Relaxed structures: R-3m PtCoO2(01-12) on P-1 Nb2Se9(010)

4 cells of PtCoO2(01-12) on 1 of Nb2Se9(010), with [4-3-11] along [100]; the film is strained by +1.7% and −1.8% in the plane and +0.2% along its normal. The learned potential PET-MAD placed the film on the substrate, for up to three pairs of terminations. DFT then relaxed up to 6 Å on each side of the interface, with the rest of the substrate held and the rest of the film rigid, and the same atoms of each slab alone.

The interface (20 Co, 12 Nb, 40 O, 20 Pt and 54 Se atoms), relaxed in r2SCAN+rVV10:
146
Lattice="8.2038 0 0 0.6349 8.4455 0 0 0 50.4" pbc="T T F"
Se 5.919 2.755 7.293
Se 3.917 5.504 8.089
Se 7.97 2.734 8.398
Nb 6.361 4.61 8.941
Se 6.463 7.165 9.2
Se 2.561 4.487 9.737
Se 8.48 5.777 9.805
Se 2.05 7.987 9.8
Se 3.445 0.721 9.889
Nb 4.154 6.569 10.517
Se 5.459 4.1 11.096
Se 1.066 2.545 11.983
Se 6.905 1.44 12.077
Nb 2.346 0.197 12.182
Se 3.545 2.414 12.945
Se 5.186 7.364 12.873
Se 3.222 6.121 12.953
Se 8.697 8.066 13.068
Se 7.018 4.42 14.202
Nb 8.126 2.039 14.344
Se 2.498 1.209 14.699
Se 0.849 4.329 15.314
Se 6.041 1.082 15.66
Se 4.393 4.202 16.275
Nb 6.968 3.372 16.63
Se 8.076 0.99 16.772
Se 7.032 5.791 17.907
Se 3.346 2.997 18.03
Se 4.303 7.735 18.021
Se 2.339 6.492 18.101
Nb 4.53 5.217 18.814
Se 8.226 3.973 18.867
Se 5.815 2.858 19.003
Se 1.404 1.2 20.24
Se 7.197 0.085 20.376
Nb 3.324 7.286 20.429
Se 5.515 6.011 21.142
Se 3.873 1.061 21.213
Se 3.551 4.769 21.222
Se 0.822 6.713 21.336
Se 7.346 3.068 22.471
Nb 0.251 0.686 22.613
Se 3.461 8.302 22.968
Se 1.178 2.976 23.583
Se 7.004 8.175 23.929
Se 4.721 2.849 24.543
Nb 7.296 2.019 24.899
Se 0.836 8.083 25.041
Se 7.36 4.438 26.175
Se 3.674 1.644 26.298
Se 4.631 6.382 26.29
Se 2.679 5.114 26.354
Se 0.347 2.617 27.136
Nb 4.874 3.867 27.093
Se 6.176 1.527 27.274
Se 2.311 8.262 28.431
Nb 3.607 5.949 28.684
Se 7.808 6.951 28.939
Se 4.612 8.362 29.092
Se 5.831 4.794 29.433
Se 3.91 3.445 29.504
Se 1.142 5.29 29.672
Se 7.405 1.539 30.84
Nb 1.177 7.673 30.836
Se 1.532 1.755 30.978
Se 3.671 6.949 31.282
O 8.227 6.304 32.618
O 3.834 2.005 32.694
O 1.923 4.167 32.68
O 6.317 8.348 32.725
Co 3.946 0.212 33.232
Co 2.048 2.344 33.156
Co 8.404 4.491 33.211
Co 6.484 6.598 33.245
Pt 7.011 1.268 33.287
Pt 5.135 3.341 33.323
Pt 3.3 5.445 33.295
Pt 1.385 7.595 33.339
O 0.244 2.648 33.738
O 6.562 4.732 33.72
O 2.143 0.52 33.772
O 4.694 6.819 33.821
O 4.309 0.564 35.049
O 2.416 2.682 35.048
O 0.516 4.79 35.034
O 6.842 6.889 35.051
Co 2.525 0.865 35.572
Pt 5.682 1.893 35.603
Co 0.633 2.968 35.557
Pt 3.769 4.021 35.614
Co 6.938 5.069 35.553
Pt 1.888 6.119 35.608
Co 5.057 7.186 35.592
Pt 8.199 8.244 35.598
O 0.737 1.15 36.108
O 7.051 3.253 36.107
O 5.159 5.367 36.116
O 3.266 7.474 36.116
O 2.909 1.198 37.398
O 1.016 3.308 37.391
O 7.327 5.418 37.391
O 5.436 7.532 37.408
Pt 6.171 0.432 37.927
Co 1.124 1.488 37.926
Pt 4.279 2.543 37.927
Co 7.435 3.6 37.926
Pt 2.387 4.654 37.927
Co 5.543 5.711 37.926
Pt 8.698 6.766 37.927
Co 3.651 7.822 37.926
O 7.545 1.782 38.452
O 5.652 3.894 38.452
O 3.76 6.005 38.452
O 1.868 8.116 38.452
O 1.508 1.832 39.733
O 7.819 3.944 39.733
O 5.927 6.055 39.733
O 4.035 8.166 39.733
Pt 4.773 1.073 40.234
Pt 2.881 3.184 40.234
Pt 0.988 5.296 40.234
Pt 7.3 7.407 40.234
Co 1.621 0.021 40.277
Co 7.932 2.132 40.277
Co 6.04 4.244 40.277
Co 4.148 6.355 40.277
O 8.04 0.315 40.781
O 6.147 2.426 40.781
O 4.255 4.538 40.781
O 2.363 6.649 40.781
O 1.985 0.351 42.117
O 8.297 2.463 42.117
O 6.405 4.574 42.117
O 4.513 6.686 42.117
Pt 3.379 1.731 42.54
Pt 1.487 3.842 42.54
Pt 7.798 5.954 42.54
Pt 5.906 8.065 42.54
Co 0.142 0.588 42.585
Co 6.454 2.699 42.585
Co 4.562 4.811 42.585
Co 2.67 6.922 42.585
O 6.611 0.928 43.102
O 4.719 3.039 43.102
O 2.827 5.151 43.102
O 0.935 7.262 43.102

The slab of P-1 Nb2Se9(010) alone (12 Nb and 54 Se atoms), relaxed in r2SCAN+rVV10:
66
Lattice="8.2038 0 0 0.6349 8.4455 0 0 0 38.4" pbc="T T F"
Se 5.919 2.755 6.856
Se 3.917 5.504 7.652
Se 7.97 2.734 7.961
Nb 6.361 4.61 8.504
Se 6.463 7.165 8.763
Se 2.561 4.487 9.3
Se 8.48 5.777 9.368
Se 2.05 7.987 9.363
Se 3.445 0.721 9.452
Nb 4.154 6.569 10.08
Se 5.459 4.1 10.659
Se 1.066 2.545 11.546
Se 6.905 1.44 11.64
Nb 2.346 0.197 11.745
Se 5.186 7.364 12.436
Se 3.545 2.414 12.508
Se 3.222 6.121 12.516
Se 8.697 8.066 12.631
Se 7.018 4.42 13.765
Nb 8.126 2.039 13.907
Se 2.498 1.209 14.262
Se 0.849 4.329 14.877
Se 6.041 1.082 15.223
Se 4.393 4.202 15.838
Nb 6.968 3.372 16.193
Se 8.076 0.99 16.335
Se 7.032 5.791 17.469
Se 3.346 2.997 17.593
Se 4.303 7.735 17.584
Se 2.339 6.492 17.664
Se 8.226 3.973 18.43
Nb 4.53 5.217 18.377
Se 5.815 2.858 18.566
Se 1.404 1.2 19.803
Se 7.197 0.085 19.939
Nb 3.324 7.286 19.992
Se 5.515 6.011 20.705
Se 3.873 1.061 20.776
Se 3.551 4.769 20.785
Se 0.822 6.713 20.899
Se 7.346 3.068 22.034
Nb 0.251 0.686 22.176
Se 3.461 8.302 22.531
Se 1.178 2.976 23.146
Se 7.004 8.175 23.492
Se 4.721 2.849 24.106
Nb 7.296 2.019 24.462
Se 0.836 8.083 24.604
Se 7.36 4.438 25.738
Se 3.674 1.644 25.861
Se 4.631 6.382 25.853
Se 2.645 5.174 26.067
Nb 4.877 3.837 26.603
Se 0.337 2.608 26.701
Se 6.159 1.506 26.832
Se 2.467 8.407 27.752
Nb 3.757 6.033 28.355
Se 3.81 3.368 28.898
Se 5.836 4.562 28.997
Se 7.613 6.796 29.105
Se 5.374 8.078 29.123
Se 1.507 5.394 29.72
Nb 1.554 7.949 29.915
Se 7.573 1.422 30.482
Se 3.986 7.051 30.761
Se 1.426 1.349 31.561

The strained slab of R-3m PtCoO2(01-12) alone (20 Co, 40 O and 20 Pt atoms), relaxed in r2SCAN+rVV10:
80
Lattice="8.2038 0 0 0.6349 8.4455 0 0 0 24" pbc="T T F"
O 3.85 2.084 6.824
O 1.958 4.196 6.824
O 8.269 6.307 6.824
O 6.377 8.419 6.823
Co 4.009 0.315 7.339
Co 2.117 2.426 7.339
Co 8.429 4.538 7.339
Co 6.536 6.649 7.339
Pt 7.082 1.276 7.407
Pt 5.19 3.388 7.407
Pt 3.298 5.499 7.407
Pt 1.406 7.61 7.407
O 2.17 0.553 7.823
O 0.278 2.665 7.823
O 6.59 4.776 7.823
O 4.697 6.887 7.823
O 4.319 0.59 9.151
O 2.427 2.701 9.151
O 0.535 4.812 9.151
O 6.846 6.924 9.151
Co 2.532 0.879 9.646
Co 0.64 2.99 9.646
Co 6.951 5.102 9.646
Co 5.059 7.213 9.646
Pt 5.687 1.93 9.695
Pt 3.795 4.042 9.695
Pt 1.903 6.153 9.695
Pt 8.214 8.264 9.695
O 0.748 1.17 10.19
O 7.059 3.281 10.19
O 5.167 5.393 10.19
O 3.275 7.504 10.19
O 2.917 1.225 11.477
O 1.025 3.336 11.477
O 7.336 5.447 11.477
O 5.444 7.559 11.477
Pt 6.181 0.461 12.001
Co 1.133 1.518 12.001
Pt 4.288 2.572 12.001
Co 7.445 3.629 12.001
Pt 2.396 4.684 12.001
Co 5.553 5.74 12.001
Pt 8.708 6.795 12.001
Co 3.66 7.852 12.001
O 7.554 1.812 12.526
O 5.662 3.923 12.526
O 3.77 6.034 12.526
O 1.878 8.146 12.526
O 1.517 1.862 13.808
O 7.829 3.973 13.808
O 5.936 6.084 13.808
O 4.044 8.196 13.808
Pt 4.782 1.103 14.308
Pt 2.89 3.214 14.308
Pt 0.998 5.325 14.308
Pt 7.309 7.437 14.308
Co 1.63 0.05 14.351
Co 7.942 2.162 14.351
Co 6.05 4.273 14.351
Co 4.157 6.384 14.351
O 8.049 0.344 14.856
O 6.157 2.456 14.856
O 4.265 4.567 14.856
O 2.372 6.678 14.856
O 1.995 0.381 16.192
O 8.306 2.492 16.192
O 6.414 4.604 16.192
O 4.522 6.715 16.192
Pt 3.389 1.76 16.614
Pt 1.496 3.872 16.614
Pt 7.808 5.983 16.614
Pt 5.916 8.095 16.614
Co 0.152 0.617 16.659
Co 6.463 2.728 16.659
Co 4.571 4.84 16.659
Co 2.679 6.951 16.659
O 6.621 0.957 17.177
O 4.729 3.069 17.177
O 2.837 5.18 17.177
O 0.944 7.291 17.177
